Relaxed surfaces of PdAlGa (F-43m)

Miller indices refer to the conventional cell with roughly a = 5.9 Å. A slab's termination, or an adsorbate's site, needn't be the most stable one. Unless it was free, the lattice is the bulk crystal's, which may come from another functional.

A (111) slab (5 Al, 5 Ga and 5 Pd atoms), relaxed in r2SCAN with the first 7 atoms held:
15
Lattice="4.1732 0 0 -2.0866 3.6141 0 0 0 29.6133" pbc="T T F"
Pd 0 2.409 11.399
Ga 2.087 1.205 12.251
Al 0 2.409 13.955
Pd 2.087 1.205 14.807
Ga 0 0 15.659
Al 2.087 1.205 17.362
Pd 0 0 18.214
Al 2.087 1.205 7.558
Pd 0 0 8.067
Ga 0 2.409 8.831
Al 0 0 10.598
Ga 0 2.409 19.038
Al 0 0 20.757
Pd 0 2.409 21.565
Ga 2.087 1.205 22.196

A (211) slab (10 Al, 10 Ga and 10 Pd atoms), relaxed in r2SCAN with the first 12 atoms held:
30
Lattice="4.1732 0 0 0 10.2222 0 0 0 25.1223" pbc="T T F"
Pd 2.087 0 10.754
Ga 2.087 2.556 10.754
Al 2.087 7.667 10.754
Al 0 4.259 11.959
Pd 0 6.815 11.959
Ga 0 9.37 11.959
Al 2.087 0.852 13.163
Pd 2.087 3.407 13.163
Ga 2.087 5.963 13.163
Pd 0 0 14.368
Ga 0 2.556 14.368
Al 0 7.667 14.368
Pd 0 0.695 7.436
Al 0 8.275 7.593
Ga 2.087 2.171 7.817
Ga 2.087 9.694 8.178
Pd 2.087 7.133 8.338
Al 2.087 4.659 8.656
Pd 0 3.38 9.275
Ga 0 6.072 9.49
Al 0 0.921 9.825
Ga 2.087 9.331 15.317
Al 2.087 4.221 15.616
Pd 2.087 6.888 15.888
Ga 0 5.616 16.627
Pd 0 3.151 16.778
Al 0 0.62 16.935
Al 0 8.16 17.148
Ga 2.087 2.04 17.613
Pd 2.087 9.616 17.738

A (331) slab (10 Al, 10 Ga and 10 Pd atoms), relaxed in r2SCAN with the first 12 atoms held:
30
Lattice="4.1732 0 0 2.0866 9.0953 0 0 0 27.1427" pbc="T T F"
Al 2.087 2.393 11.202
Pd 4.173 0.957 11.54
Ga 4.173 8.617 11.879
Al 4.173 5.744 12.556
Pd 2.087 4.308 12.894
Ga 4.173 2.872 13.233
Al 0 0 13.91
Pd 4.173 7.659 14.248
Ga 2.087 6.223 14.587
Al 2.087 3.351 15.264
Pd 4.173 1.915 15.602
Ga 2.087 0.479 15.941
Al 2.092 0.987 7.637
Pd 2.092 8.765 7.561
Ga 4.177 7.279 7.686
Al 4.178 4.688 8.624
Pd 2.093 3.243 8.792
Ga 4.179 1.83 9.125
Al 2.09 8.085 9.92
Pd 4.176 6.674 10.227
Ga 2.087 5.189 10.484
Al 4.171 6.745 16.621
Pd 2.083 5.28 16.932
Ga 4.171 3.839 17.28
Al 4.172 0.992 17.993
Pd 4.171 8.659 18.339
Ga 2.084 7.218 18.598
Al 2.085 4.41 19.27
Pd 4.17 3.006 19.645
Ga 2.083 1.655 19.757

A (110) slab (7 Al, 7 Ga and 7 Pd atoms), relaxed in r2SCAN:
21
Lattice="4.1732 0 0 0 5.9018 0 0 0 26.7996" pbc="T T F"
Ga 2.087 4.437 7.159
Pd 0 5.871 7.174
Al 2.087 1.362 7.325
Ga 0 1.478 9.239
Pd 2.087 2.974 9.214
Al 0 4.452 9.251
Pd 0 0.02 11.336
Al 2.087 1.495 11.304
Ga 2.087 4.445 11.312
Ga 0 1.51 13.4
Pd 2.087 2.964 13.4
Al 0 4.427 13.4
Pd 0 0.02 15.463
Al 2.087 1.495 15.495
Ga 2.087 4.445 15.488
Al 0 4.452 17.549
Ga 0 1.478 17.561
Pd 2.087 2.974 17.586
Al 2.087 1.362 19.475
Ga 2.087 4.437 19.64
Pd 0 5.871 19.625
